Relaxed point defects in GaIn2As3 (Imm2)

Each is one defect in a periodic cell, named by the atoms that it adds and removes. Nearby atoms may have rearranged, and its site needn't be the most stable one. Unless it was free, the lattice is the bulk crystal's, which may come from another functional.

One As vacancy (As23Ga8In16, charge +3), relaxed in r2SCAN:
47
Lattice="8.4123 0 -5.9734 -8.4123 0 -5.9734 0 12.6378 0" pbc="T T T"
As -2.111 4.347 -10.439
As -2.119 8.292 -10.441
In -2.119 2.139 -9.075
In -2.123 10.498 -9.074
Ga -2.108 6.319 -8.995
Ga 2.103 6.319 -9.039
In 2.108 2.504 -8.714
In 2.104 10.13 -8.716
As -4.214 6.32 -7.687
As 0.011 6.317 -7.694
As 4.194 6.318 -7.69
As -4.212 2.046 -7.453
As -4.216 10.592 -7.453
As -0.062 2.009 -7.44
As 4.273 2.01 -7.435
As -0.063 10.63 -7.444
As 4.268 10.63 -7.441
Ga -3.676 12.636 -6.363
Ga 0.074 -0.001 -6.053
Ga 4.129 0 -6.049
In -4.148 4.276 -6.034
In 0.013 4.272 -6.021
In 4.205 4.274 -6.017
In -4.151 8.361 -6.033
In 0.015 8.359 -6.025
In 4.2 8.359 -6.022
As -1.981 0 -4.66
As 2.101 0 -4.69
As 6.187 0 -4.654
As -6.303 4.345 -4.541
As -2.083 4.344 -4.465
As -6.307 8.293 -4.541
As -2.082 8.292 -4.47
As 2.106 8.332 -4.454
As 2.108 4.302 -4.45
In -2.083 2.135 -3.1
In 2.108 2.064 -3.076
Ga 2.101 6.318 -3.057
In -2.086 10.498 -3.104
In 2.106 10.571 -3.081
Ga -2.105 6.318 -3.023
As 0.004 6.319 -1.715
As 0.012 2.049 -1.482
As 0.009 10.583 -1.487
Ga -0.535 12.634 -0.398
In -0.044 4.277 -0.06
In -0.049 8.359 -0.058

One As vacancy (As23Ga8In16, charge -3), relaxed in r2SCAN:
47
Lattice="8.4123 0 -5.9734 -8.4123 0 -5.9734 0 12.6378 0" pbc="T T T"
As -1.897 4.331 -10.463
As 2.052 8.189 -10.368
In 2.346 2.662 -9.271
Ga 1.804 5.784 -9.26
In 2.113 10.548 -9.111
In -2 2.101 -9.035
Ga -2.197 6.253 -8.952
In -2.097 10.523 -9.041
As 4.068 6.235 -7.787
As 0.176 2.069 -7.563
As -4.315 6.153 -7.601
As -0.113 6.339 -7.63
As -4.145 1.959 -7.508
As 0.02 10.631 -7.469
As 4.203 10.625 -7.467
As 4.227 2.001 -7.424
As -4.202 10.569 -7.438
Ga 0.025 0.058 -6.119
In 4.183 8.318 -6.135
In -0.094 4.219 -6.044
In 4.337 4.239 -6.029
In -4.302 8.299 -6.039
In -0.054 8.405 -6.017
Ga -4.223 12.613 -6.047
Ga 4.244 12.632 -6.031
In -4.736 3.989 -5.839
In -7.776 4.519 -5.79
As 2.105 0.001 -4.701
As -2.069 0.072 -4.702
As 6.369 12.623 -4.687
As -6.272 0.114 -4.632
As -2.294 4.299 -4.53
As 2.105 4.306 -4.5
As 2.098 8.328 -4.498
As 6.248 8.271 -4.468
As -2.17 8.355 -4.457
Ga -2.19 6.296 -3.063
Ga 2.058 6.318 -3.058
In -2.097 10.608 -3.071
In 2.106 10.55 -3.06
In 2.107 2.074 -3.033
In -2.043 2.154 -2.966
As -0.059 6.323 -1.741
As 0.005 10.648 -1.47
As 0.07 2.17 -1.359
Ga 0.086 0.056 -0.084
In -0.006 8.379 -0.058

One As vacancy (As23Ga8In16, charge +1), relaxed in r2SCAN:
47
Lattice="8.4123 0 -5.9734 -8.4123 0 -5.9734 0 12.6378 0" pbc="T T T"
As -1.886 4.309 -10.517
As -2.112 8.318 -10.422
In -2.137 2.128 -9.06
Ga -2.121 6.264 -9.063
In -2.115 10.57 -9.047
In 2.105 10.575 -9.045
In 2.097 1.773 -8.878
Ga 2.107 6.669 -8.799
As -4.237 6.239 -7.679
As -0.032 6.301 -7.668
As 4.24 6.314 -7.655
As -0.058 2.027 -7.451
As 4.251 2.033 -7.452
As -4.23 2.051 -7.452
As -4.202 10.609 -7.462
As -0.004 10.625 -7.487
As 4.214 10.627 -7.49
Ga -4.16 0.01 -6.103
In -4.149 8.347 -6.091
Ga 0.002 12.615 -6.054
Ga 4.194 12.621 -6.064
In -4.696 4.226 -5.95
In -0.056 4.237 -6
In 4.26 4.241 -5.997
In 0.005 8.419 -6.031
In 4.208 8.429 -6.023
In -7.904 4.229 -5.933
As -6.314 12.621 -4.79
As -2.088 0.021 -4.702
As 6.279 0.018 -4.7
As 2.102 12.613 -4.721
As -2.325 4.313 -4.555
As 2.097 4.286 -4.461
As -2.091 8.317 -4.458
As 2.104 8.337 -4.474
As -6.308 8.354 -4.549
In 2.093 2.019 -3.062
In -2.075 2.133 -3.086
Ga -2.088 6.268 -3.089
Ga 2.092 6.332 -3.073
In -2.086 10.57 -3.08
In 2.1 10.556 -3.054
As 0.018 6.25 -1.703
As 0.009 2.049 -1.472
As -0.008 10.615 -1.484
Ga -0.062 0.014 -0.12
In -0.056 8.353 -0.112

One As vacancy (As23Ga8In16, charge -1), relaxed in r2SCAN:
47
Lattice="8.4123 0 -5.9734 -8.4123 0 -5.9734 0 12.6378 0" pbc="T T T"
As -1.798 4.303 -10.513
As 2.101 8.077 -10.369
As -2.108 8.318 -10.432
Ga -2.082 6.264 -9.055
In 2.109 10.561 -9.087
In -2.069 2.124 -9.026
In 2.111 2.776 -8.986
In -2.144 10.57 -9.03
Ga 2.1 5.893 -8.885
As -4.223 6.287 -7.734
As -0.041 6.271 -7.628
As 4.239 6.28 -7.634
As -4.214 2.016 -7.481
As 0.021 2.031 -7.454
As 4.185 2.02 -7.453
As -0.001 10.611 -7.499
As 4.214 10.613 -7.494
As -4.228 10.616 -7.396
In -7.858 4.245 -6.106
In -4.774 4.238 -6.095
In 0 8.396 -6.053
In 4.209 8.394 -6.051
Ga 0.016 12.623 -6.084
Ga 4.191 12.623 -6.073
Ga -4.249 0.032 -6.018
In -0.161 4.199 -5.981
In 4.367 4.201 -5.987
In -4.237 8.328 -6.03
As -2.086 0.018 -4.706
As 6.294 0.022 -4.696
As 2.101 12.598 -4.712
As -6.308 0.23 -4.591
As -2.423 4.303 -4.551
As 2.1 4.286 -4.509
As -2.1 8.316 -4.468
As 2.103 8.354 -4.491
In 2.098 2.035 -3.086
In -2.139 2.121 -3.06
Ga -2.135 6.266 -3.086
Ga 2.094 6.324 -3.119
In -2.06 10.567 -3.061
In 2.101 10.553 -3.026
As -0.004 6.303 -1.768
As -0.005 2.012 -1.513
As 0.018 10.621 -1.42
In 0.027 8.332 -0.054
Ga 0.041 0.038 -0.042

One As vacancy (As23Ga8In16, charge -2, atomic moments summing to 0.6 μB), relaxed in r2SCAN:
47
Lattice="8.4123 0 -5.9734 -8.4123 0 -5.9734 0 12.6378 0" pbc="T T T"
As -1.811 4.309 -10.492
As 2.1 8.13 -10.365
As -2.099 8.32 -10.424
In 2.127 2.738 -9.144
In 2.112 10.551 -9.122
In -2.049 2.12 -9.004
Ga 2.099 5.841 -9.024
Ga -2.079 6.273 -9.022
In -2.109 10.569 -9.024
As -4.229 6.262 -7.702
As -0.025 6.29 -7.639
As 4.218 6.297 -7.646
As -4.21 2.019 -7.469
As 0.067 2.037 -7.463
As 4.149 2.022 -7.452
As 0.019 10.623 -7.483
As 4.199 10.622 -7.479
As -4.212 10.606 -7.422
Ga 0.003 0.005 -6.076
In -0.012 8.394 -6.053
Ga 4.207 12.636 -6.065
Ga -4.257 0.008 -6.032
In -7.841 4.243 -6.042
In -4.795 4.213 -6.021
In -0.159 4.214 -6
In 4.365 4.216 -6.003
In -4.252 8.333 -6.03
In 4.221 8.392 -6.05
As -2.11 0.021 -4.702
As 6.315 0.02 -4.687
As 2.102 12.611 -4.708
As -6.305 0.175 -4.609
As -2.413 4.303 -4.534
As 2.099 4.299 -4.505
As -2.113 8.327 -4.465
As 2.102 8.35 -4.49
In 2.096 2.048 -3.075
Ga -2.146 6.279 -3.065
Ga 2.094 6.327 -3.096
In -2.089 10.572 -3.057
In -2.157 2.115 -3.034
In 2.099 10.556 -3.034
As -0.007 6.291 -1.749
As -0.009 2.019 -1.493
As 0.004 10.616 -1.442
In 0.038 8.34 -0.052
Ga 0.049 0.017 -0.048

One As vacancy (As23Ga8In16, charge -4, atomic moments summing to 0.6 μB), relaxed in r2SCAN:
47
Lattice="8.4123 0 -5.9734 -8.4123 0 -5.9734 0 12.6378 0" pbc="T T T"
As -1.982 4.328 -10.463
As 2.066 8.203 -10.356
In 2.235 2.706 -9.342
Ga 1.896 5.743 -9.32
In 2.116 10.568 -9.125
In -2.022 2.112 -9.017
Ga -2.188 6.263 -8.956
In -2.087 10.541 -9.044
As 4.112 6.261 -7.779
As -0.068 6.312 -7.677
As -4.295 6.181 -7.61
As -4.155 1.988 -7.482
As 4.163 2.015 -7.475
As 0.151 2.051 -7.538
As 0.024 10.632 -7.466
As 4.193 10.63 -7.454
As -4.198 10.568 -7.448
Ga -0.002 0.054 -6.097
In 4.213 8.321 -6.115
In -0.047 8.378 -6.053
Ga -4.235 12.618 -6.064
Ga 4.239 0.027 -6.047
In -0.091 4.223 -6.044
In 4.294 4.241 -6.045
In -4.293 8.304 -6.028
In -4.708 4.063 -5.782
In -7.82 4.418 -5.681
As -2.106 0.045 -4.698
As 2.106 0.01 -4.7
As 6.365 0.003 -4.696
As -6.284 0.121 -4.651
As -2.234 4.306 -4.502
As 2.094 4.307 -4.498
As -2.147 8.336 -4.458
As 2.099 8.319 -4.508
As 6.287 8.291 -4.465
In 2.113 10.548 -3.075
In -2.115 10.589 -3.068
In -2.066 2.138 -2.974
In 2.108 2.08 -3.025
Ga -2.128 6.288 -3.025
Ga 2.062 6.317 -3.047
As -0.018 6.279 -1.683
As 0.004 10.638 -1.49
As 0.045 2.146 -1.383
Ga 0.079 0.046 -0.1
In 0.028 8.377 -0.065

One Ga vacancy (As24Ga7In16, charge -3), loosely relaxed in r2SCAN:
47
Lattice="8.4123 0 -5.9734 -8.4123 0 -5.9734 0 12.6378 0" pbc="T T T"
As -2.084 4.288 -10.453
As -2.082 8.348 -10.456
As 2.083 4.29 -10.448
As 2.086 8.345 -10.449
In -2.145 1.973 -9.097
In 2.15 1.967 -9.1
Ga -2.109 6.319 -9.072
Ga 2.103 6.318 -9.066
In -2.142 10.662 -9.099
In 2.152 10.668 -9.102
As -4.211 6.316 -7.69
As -0.004 6.318 -7.688
As 4.21 6.315 -7.691
As -4.201 1.991 -7.451
As 0.001 1.991 -7.512
As 4.205 1.988 -7.452
As -4.202 10.642 -7.454
As 0.003 10.645 -7.51
As 4.21 10.648 -7.453
In 0 4.205 -6.066
In 0 8.428 -6.066
In 4.218 8.417 -6.053
In -4.215 4.216 -6.042
In 4.213 4.214 -6.046
In -4.215 8.415 -6.047
Ga -0.011 12.635 -6.046
Ga -4.218 12.634 -5.947
Ga 4.201 12.635 -5.937
As -6.42 0.002 -4.87
As 6.393 0.003 -4.852
As -2.075 -0.001 -4.655
As 2.056 12.634 -4.657
As -2.099 4.272 -4.463
As 2.099 4.273 -4.464
As -2.101 8.357 -4.466
As 2.103 8.352 -4.471
Ga -2.087 6.314 -3.095
Ga 2.083 6.314 -3.093
In 1.995 10.56 -2.956
In -1.976 2.058 -2.941
In 1.99 2.059 -2.946
In -1.977 10.568 -2.95
As -0.001 6.314 -1.711
As 0.009 1.742 -1.258
As 0.013 10.876 -1.275
In 0.003 4.131 -0.164
In 0.006 8.495 -0.166

One Ga vacancy (As24Ga7In16, charge -2, atomic moments summing to 0.6 μB), relaxed in r2SCAN:
47
Lattice="8.4123 0 -5.9734 -8.4123 0 -5.9734 0 12.6378 0" pbc="T T T"
As -2.07 4.311 -10.463
As 2.079 4.292 -10.453
As -2.07 8.327 -10.466
As 2.078 8.352 -10.458
In 2.162 1.977 -9.117
In -2.108 2.053 -9.069
Ga -2.111 6.319 -9.057
Ga 2.115 6.322 -9.073
In -2.109 10.579 -9.065
In 2.158 10.668 -9.124
As -4.213 6.316 -7.689
As 0.007 6.318 -7.699
As 4.206 6.314 -7.681
As -4.217 1.977 -7.46
As 0.03 1.999 -7.506
As 4.219 2.006 -7.473
As 0.031 10.642 -7.505
As 4.217 10.63 -7.475
As -4.217 10.661 -7.454
Ga -0.014 -0.001 -6.055
In 0.002 4.22 -6.055
In -4.217 8.415 -6.051
In 0.007 8.417 -6.06
In -4.215 4.215 -6.047
In 4.212 4.214 -6.036
In 4.214 8.418 -6.04
Ga 4.163 12.635 -6.037
Ga -4.19 0 -5.939
As -6.392 0.01 -4.861
As 2.062 12.63 -4.653
As 6.261 12.633 -4.746
As -2.055 12.632 -4.648
As -2.107 4.28 -4.467
As 2.101 4.275 -4.453
As -2.106 8.344 -4.48
As 2.102 8.356 -4.457
Ga -2.097 6.315 -3.087
Ga 2.08 6.315 -3.08
In -1.96 2.073 -2.955
In 1.979 2.056 -2.953
In -1.97 10.545 -2.969
In 1.981 10.567 -2.947
As -0.007 6.308 -1.712
As -0.007 1.753 -1.25
As -0.025 10.854 -1.264
In 0.011 4.137 -0.174
In 0.01 8.478 -0.177

One In vacancy (As24Ga8In15, charge -3), relaxed in r2SCAN:
47
Lattice="8.4123 0 -5.9734 -8.4123 0 -5.9734 0 12.6378 0" pbc="T T T"
As -2.114 4.304 -10.419
As 2.113 4.304 -10.421
As -2.111 8.319 -10.444
As 2.113 8.318 -10.444
Ga -1.988 6.315 -8.964
Ga 1.991 6.314 -8.966
In -2.08 10.563 -9.039
In 2.084 10.563 -9.038
In -1.984 2.085 -8.928
In 1.992 2.085 -8.93
As -4.174 6.284 -7.68
As 4.175 6.287 -7.679
As -4.201 2.043 -7.463
As 4.204 2.039 -7.462
As 0.004 6.043 -7.523
As -4.202 10.624 -7.458
As 4.206 10.623 -7.46
As 0.001 10.59 -7.423
As 0.004 2.25 -7.253
Ga -0.002 0.083 -6.157
Ga -4.2 0.026 -6.061
Ga 4.194 0.022 -6.06
In 0.005 8.249 -6.117
In -4.182 8.362 -6.047
In 4.185 8.364 -6.045
In -4.088 4.241 -5.926
In 4.093 4.24 -5.93
As -6.31 0.029 -4.687
As -2.092 0.042 -4.7
As 2.089 0.041 -4.7
As 6.306 0.03 -4.687
As -1.818 4.339 -4.637
As 1.816 4.342 -4.646
As -2.079 8.302 -4.457
As 2.082 8.306 -4.452
In -2.124 2.223 -3.119
In 2.129 2.227 -3.125
Ga -2.144 6.202 -3.1
Ga 2.144 6.202 -3.103
In -2.108 10.572 -3.094
In 2.113 10.575 -3.09
As 0 6.307 -1.732
As 0.003 2.019 -1.518
As 0.001 10.631 -1.494
Ga -0.004 0.02 -0.084
In -0.001 4.237 -0.055
In 0.002 8.371 -0.08

One In vacancy (As24Ga8In15, charge -2, atomic moments summing to 0.6 μB), relaxed in r2SCAN:
47
Lattice="8.4123 0 -5.9734 -8.4123 0 -5.9734 0 12.6378 0" pbc="T T T"
As -2.138 4.301 -10.421
As 2.134 4.302 -10.422
As -2.111 8.327 -10.442
As 2.113 8.323 -10.438
Ga -1.985 6.324 -8.98
Ga 1.99 6.318 -8.981
In -2.08 10.563 -9.029
In 2.091 10.561 -9.028
In -1.972 2.072 -8.948
In 1.983 2.077 -8.944
As -4.174 6.31 -7.706
As 4.17 6.288 -7.694
As -4.192 2.02 -7.485
As 4.19 2.035 -7.468
As -0.003 6.035 -7.529
As -4.201 10.625 -7.455
As 4.212 10.623 -7.458
As 0.004 10.592 -7.427
As -0.002 2.26 -7.249
Ga 0.014 0.079 -6.168
Ga -4.206 0.018 -6.054
Ga 4.21 0.014 -6.054
In 0.015 8.253 -6.133
In -4.112 4.24 -6.032
In 4.077 4.24 -5.972
In -4.192 8.371 -6.043
In 4.198 8.369 -6.047
As -6.309 0.021 -4.681
As -2.084 0.022 -4.718
As 2.098 0.036 -4.71
As 6.314 0.019 -4.689
As 1.789 4.345 -4.608
As -1.926 4.328 -4.527
As -2.071 8.323 -4.477
As 2.087 8.313 -4.467
In -2.089 2.131 -3.081
In 2.118 2.199 -3.124
Ga 2.119 6.236 -3.096
Ga -2.099 6.288 -3.066
In -2.102 10.573 -3.085
In 2.122 10.575 -3.093
As 0.013 6.33 -1.698
As 0.021 2.006 -1.49
As 0.01 10.635 -1.501
Ga 0.004 0 -0.069
In -0.008 4.236 -0.056
In 0.003 8.404 -0.061

One interstitial As atom (As25Ga8In16, charge +1), relaxed in r2SCAN:
49
Lattice="8.4123 0 -5.9734 -8.4123 0 -5.9734 0 12.6378 0" pbc="T T T"
As 1.594 12.447 -10.464
As 2.057 8.259 -10.426
As -2.134 8.405 -10.355
In 2.144 2.033 -9.083
In -1.974 2.183 -9.142
Ga -2.105 6.329 -9.043
Ga 2.095 6.268 -9.015
In -2.165 10.65 -8.925
In 1.858 10.351 -8.821
As -4.217 6.238 -7.74
As -0.013 6.274 -7.688
As -4.083 2.204 -7.588
As 4.186 6.305 -7.648
As 0.064 2.007 -7.492
As 4.236 1.968 -7.49
As -4.425 10.439 -7.456
As 4.11 10.609 -7.46
As -0.161 10.562 -7.232
Ga 0.275 0.033 -6.074
Ga -3.442 0.556 -6.059
In 4.198 4.201 -6.059
In -4.251 8.209 -6.053
Ga 4.229 12.609 -6.061
In 0.042 4.211 -6.041
In -4.134 4.298 -5.998
In -0.05 8.26 -5.957
In 4.225 8.398 -6.02
In 8.361 8.403 -6.007
As -4.738 11.45 -5.219
As 6.245 0.023 -4.672
As 2.236 12.603 -4.659
As -1.623 0.152 -4.581
As 6.354 4.382 -4.562
As -6.253 4.278 -4.474
As -2.179 8.278 -4.459
As 2.097 8.281 -4.477
As -2.046 4.345 -4.447
As 2.118 4.254 -4.448
In -2.31 10.583 -3.209
Ga 2.079 6.286 -3.067
In 1.898 10.501 -3.086
In 2.1 2.025 -3.038
In -2.002 2.195 -2.96
Ga -2.131 6.319 -3.008
As -0.004 6.343 -1.706
As -0.209 10.574 -1.548
As 0.071 2.012 -1.396
Ga -0.208 12.56 -0.16
In 0.079 4.288 -0.077

One interstitial As atom (As25Ga8In16, charge -1), loosely relaxed in r2SCAN:
49
Lattice="8.4123 0 -5.9734 -8.4123 0 -5.9734 0 12.6378 0" pbc="T T T"
As -2.063 4.326 -10.428
As -2.047 8.306 -10.42
As 0.845 0.018 -10.143
In -2.041 2.055 -9.082
In 2.143 10.467 -9.062
In -2.013 10.59 -9.101
In 2.047 2.169 -9.04
Ga -2.049 6.314 -9.006
Ga 2.097 6.317 -9.04
As -4.191 6.311 -7.71
As 0.023 6.323 -7.638
As 4.174 6.324 -7.639
As -4.144 10.581 -7.563
As -4.177 2.028 -7.545
As -0.02 2.087 -7.383
As 4.166 2.061 -7.429
As 0.038 10.575 -7.434
As 4.201 10.559 -7.39
Ga -3.98 12.613 -6.259
In -4.195 4.225 -6.084
In -4.178 8.394 -6.083
Ga 0.12 12.634 -6.096
Ga 4.112 12.636 -6.087
In 4.235 4.239 -5.994
In -0.036 4.266 -5.965
In -0.026 8.402 -5.984
In 4.24 8.379 -5.961
As 6.171 0.01 -4.782
As -1.924 12.628 -4.793
As 2.111 0.006 -4.695
As -6.314 4.334 -4.533
As 2.108 4.329 -4.455
As -6.302 8.298 -4.543
As -2.161 4.331 -4.45
As -2.142 8.316 -4.448
As 2.101 8.316 -4.445
As -4.986 12.618 -4.149
In -2.208 2.038 -3.14
In 2.095 2.089 -3.083
In -2.184 10.594 -3.113
In 2.111 10.559 -3.078
Ga -2.174 6.321 -3.038
Ga 2.093 6.32 -3.048
As -0.031 6.32 -1.736
As -0.064 2.059 -1.599
As -0.039 10.6 -1.578
Ga -0.199 0.019 -0.297
In -0.021 4.239 -0.109
In -0.013 8.402 -0.112

One interstitial As atom (As25Ga8In16, charge -3), relaxed in r2SCAN:
49
Lattice="8.4123 0 -5.9734 -8.4123 0 -5.9734 0 12.6378 0" pbc="T T T"
As -2.008 8.283 -10.314
Ga 2.154 6.249 -9.236
In 2.207 2.049 -9.136
In -2.072 2.065 -9.018
Ga -2.051 6.259 -8.987
In 2.244 10.477 -8.951
In -1.954 10.57 -8.975
As 4.178 12.074 -7.953
As 4.207 6.359 -7.86
As 4.187 8.847 -7.934
As 0.117 6.244 -7.757
As -4.201 6.295 -7.702
As -4.2 1.961 -7.483
As 0.093 1.972 -7.536
As 4.22 2.001 -7.489
As -4.206 10.605 -7.534
As 0.126 10.589 -7.407
In 4.236 4.31 -6.185
In -4.193 4.202 -6.115
In 0.118 4.181 -6.111
In 0.103 8.299 -6.11
In -4.193 8.393 -6.079
Ga -4.202 12.577 -6.069
Ga 0.029 12.636 -6.063
Ga 4.195 11.739 -5.577
In 4.196 9.156 -5.387
As -6.334 12.563 -4.767
As -2.067 12.57 -4.769
As 6.361 0.001 -4.65
As -6.346 4.24 -4.632
As -2.042 4.246 -4.63
As -6.371 8.302 -4.623
As -2.021 8.31 -4.611
As 2.045 12.607 -4.615
As 2.173 4.299 -4.482
As 6.274 4.298 -4.463
As 2.005 8.3 -4.303
Ga -2.148 6.256 -3.259
In -2.181 2.052 -3.167
In 2.091 2.071 -3.059
Ga 2.06 6.248 -3.021
In -2.288 10.497 -2.978
In 1.927 10.567 -2.945
As -0.104 6.232 -1.787
As -0.067 1.974 -1.566
As -0.172 10.591 -1.415
Ga -0.015 0.009 -0.087
In -0.095 4.176 -0.132
In -0.081 8.288 -0.145

One interstitial As atom (As25Ga8In16, charge -2, atomic moments summing to 0.5 μB), loosely relaxed in r2SCAN:
49
Lattice="8.4123 0 -5.9734 -8.4123 0 -5.9734 0 12.6378 0" pbc="T T T"
As -2.012 8.275 -10.289
Ga 2.096 6.255 -9.279
In 2.136 2.019 -9.21
In -2.068 2.059 -9.006
Ga -2.072 6.243 -8.998
In 2.286 10.426 -8.954
In -1.925 10.545 -8.925
As 4.198 6.343 -7.968
As 0.104 6.254 -7.773
As 4.227 8.826 -7.828
As 4.149 12.143 -7.812
As 4.232 2.068 -7.674
As -4.203 6.278 -7.707
As -4.194 1.959 -7.476
As 0.102 1.959 -7.53
As -4.202 10.59 -7.531
As 0.178 10.583 -7.4
In 0.123 4.188 -6.153
In -4.194 4.195 -6.11
In 4.227 4.313 -6.133
In 0.09 8.306 -6.107
In -4.193 8.374 -6.092
Ga -4.203 12.568 -6.085
Ga 0.06 12.619 -6.059
Ga 4.202 11.755 -5.459
In 4.181 9.172 -5.298
As -6.326 12.509 -4.781
As -2.059 12.56 -4.8
As -6.366 4.238 -4.656
As -2.019 4.285 -4.663
As -6.382 8.301 -4.652
As -2.035 8.372 -4.61
As 2.039 12.61 -4.567
As 6.384 12.616 -4.596
As 2.147 4.285 -4.49
As 6.294 4.279 -4.483
As 1.978 8.298 -4.284
In -2.094 2.068 -3.255
Ga -2.107 6.299 -3.299
In 2.092 2.072 -3.03
Ga 2.07 6.247 -3.031
In -2.312 10.566 -2.955
In 1.913 10.556 -2.911
As -0.102 6.242 -1.803
As -0.076 1.958 -1.555
As -0.195 10.587 -1.404
In -0.094 4.18 -0.172
In -0.115 8.293 -0.144
Ga -0.029 12.621 -0.075

One interstitial Ga atom (As24Ga9In16, charge +3), relaxed in r2SCAN:
49
Lattice="8.4123 0 -5.9734 -8.4123 0 -5.9734 0 12.6378 0" pbc="T T T"
As -2.037 8.328 -10.427
In 2.102 10.614 -9.208
Ga 2.106 6.33 -9.057
In -2.183 10.58 -9.135
In -2.09 2.147 -9.049
In 2.11 2.123 -9.041
Ga -2.106 6.312 -9.044
As -4.207 6.341 -7.719
As 0.006 6.298 -7.729
As 4.204 6.294 -7.725
As -4.172 2.05 -7.472
As 0.004 2.066 -7.493
As 4.209 2.061 -7.488
As 0.015 10.655 -7.451
As 4.185 10.646 -7.437
As -4.15 10.65 -7.42
Ga -4.216 0.051 -6.074
Ga -0.1 0.108 -6.074
Ga 4.3 0.103 -6.066
In -4.22 4.277 -6.053
In -0.022 4.259 -6.056
In 4.232 4.256 -6.052
In -0.116 8.286 -6.056
In 4.338 8.28 -6.052
In -4.22 8.388 -6.07
Ga 2.102 10.486 -6.041
As -6.306 0.09 -4.749
As -2.152 0.066 -4.692
As 6.356 0.063 -4.689
As 2.104 12.633 -4.732
As -6.308 4.337 -4.486
As -2.112 4.344 -4.502
As 2.102 4.321 -4.529
As 6.324 4.344 -4.502
As -6.3 8.331 -4.489
As -2.159 8.33 -4.454
As 2.113 8.414 -4.511
In -2.014 10.584 -3.166
In -2.109 2.148 -3.073
Ga -2.103 6.31 -3.07
In 2.107 2.217 -2.956
Ga 2.099 6.247 -3.033
In 2.104 10.601 -2.892
As -0.003 6.348 -1.744
As -0.028 2.046 -1.499
As -0.058 10.652 -1.442
Ga 0.008 0.054 -0.093
In 0.02 4.278 -0.082
In 0.027 8.388 -0.089

One interstitial In atom (As24Ga8In17, charge +3), relaxed in r2SCAN:
49
Lattice="8.4123 0 -5.9734 -8.4123 0 -5.9734 0 12.6378 0" pbc="T T T"
As 2.044 8.338 -10.493
As -2.066 4.304 -10.438
As -2.049 8.344 -10.397
Ga 2 6.238 -9.07
Ga -2.111 6.302 -9.055
In -2.119 10.604 -9.051
In -2.101 2.08 -9.017
In 2.086 2.107 -9.035
In 1.978 10.738 -9.048
As -4.205 6.27 -7.738
As -0.042 6.298 -7.681
As 4.209 6.257 -7.669
As -4.204 2.023 -7.475
As 0.004 2.025 -7.475
As 4.207 2.046 -7.503
As -4.196 10.663 -7.474
As -0.051 10.686 -7.441
As 4.218 10.663 -7.434
In -4.203 8.378 -6.227
In 0.128 8.425 -6.179
Ga -4.202 0.027 -6.075
In -4.203 4.23 -6.061
In 0.004 4.221 -6.056
Ga 0.009 0.06 -6.045
Ga 4.206 0.153 -5.976
In 4.208 4.119 -5.904
In 4.208 8.384 -5.853
As 2.099 0.025 -4.707
As 6.317 0.025 -4.707
As -6.299 0.08 -4.747
As -2.106 0.077 -4.743
As -6.307 4.291 -4.514
As -2.102 4.29 -4.515
As 2.069 4.309 -4.464
As -2.048 8.341 -4.501
As 2.046 8.345 -4.423
In -2.081 2.107 -3.061
Ga -2.005 6.234 -3.092
Ga 2.106 6.304 -3.076
In 2.138 10.605 -3.074
In -1.963 10.739 -3.066
In 2.109 2.082 -3.045
In -4.214 8.525 -3.028
As 0.038 6.295 -1.707
As 0.002 2.026 -1.504
As 0.067 10.687 -1.467
In -0.131 8.424 -0.209
Ga -0.006 0.059 -0.072
In 0.001 4.22 -0.082

In in place of one As atom (As23Ga8In17, charge -2), loosely relaxed in r2SCAN:
48
Lattice="8.4123 0 -5.9734 -8.4123 0 -5.9734 0 12.6378 0" pbc="T T T"
As -2.051 4.333 -10.45
As 2.105 4.311 -10.414
As -2.046 8.304 -10.446
As 2.107 8.322 -10.425
In -2.058 2.087 -9.059
Ga 2.102 6.32 -9.067
In -2.053 10.55 -9.06
In 2.103 2.056 -8.995
Ga -2.07 6.317 -9.021
In 2.109 10.578 -9.001
As -4.204 6.314 -7.7
As 0.019 6.32 -7.657
As 4.187 6.319 -7.655
As -4.148 2.018 -7.507
As -4.143 10.612 -7.507
As -0.011 2.038 -7.407
As 4.212 2.037 -7.409
As -0.003 10.598 -7.407
As 4.213 10.597 -7.406
In -4.24 4.226 -6.062
In -4.235 8.399 -6.066
Ga -4.138 12.633 -6.065
In -0.022 4.244 -6.01
In 4.237 4.241 -6.01
In -0.022 8.392 -6.004
In 4.239 8.39 -6.004
Ga 0.014 12.635 -6.035
Ga 4.187 12.635 -6.032
In -6.306 0.002 -4.76
As -2.052 0 -4.714
As 2.101 -0.001 -4.688
As 6.262 0.001 -4.715
As -2.149 4.333 -4.475
As 2.107 4.293 -4.463
As -2.149 8.301 -4.47
As 2.108 8.342 -4.456
In -2.143 2.087 -3.083
Ga 2.107 6.315 -3.082
In -2.143 10.547 -3.084
In 2.105 2.06 -3.024
Ga -2.136 6.315 -3.042
In 2.108 10.573 -3.022
As 0.005 6.314 -1.733
As -0.053 2.017 -1.531
As -0.054 10.614 -1.53
In 0.042 4.229 -0.091
In 0.04 8.396 -0.095
Ga -0.061 12.632 -0.088
